Relaxed crystal structures

AlGePo (R-3m), relaxed in r2SCAN:
{"group": "R-3m", "cell": {"a": 4.149, "c": 36.903}, "sites": [["Al", "6c", 0, 0, 0.2442], ["Ge", "6c", 0, 0, 0.1775], ["Po", "6c", 0, 0, 0.3858]]}

AlSiPo (R-3m), relaxed in r2SCAN:
{"group": "R-3m", "cell": {"a": 4.079, "c": 36.745}, "sites": [["Al", "6c", 0, 0, 0.2427], ["Si", "6c", 0, 0, 0.1764], ["Po", "6c", 0, 0, 0.3863]]}

ReAlGe (I4mm), relaxed in r2SCANh:
{"group": "I4mm", "cell": {"a": 3.231, "c": 8.107}, "sites": [["Re", "2a", 0, 0, 0], ["Al", "2a", 0, 0, 0.3323], ["Ge", "2a", 0, 0, 0.6583]]}
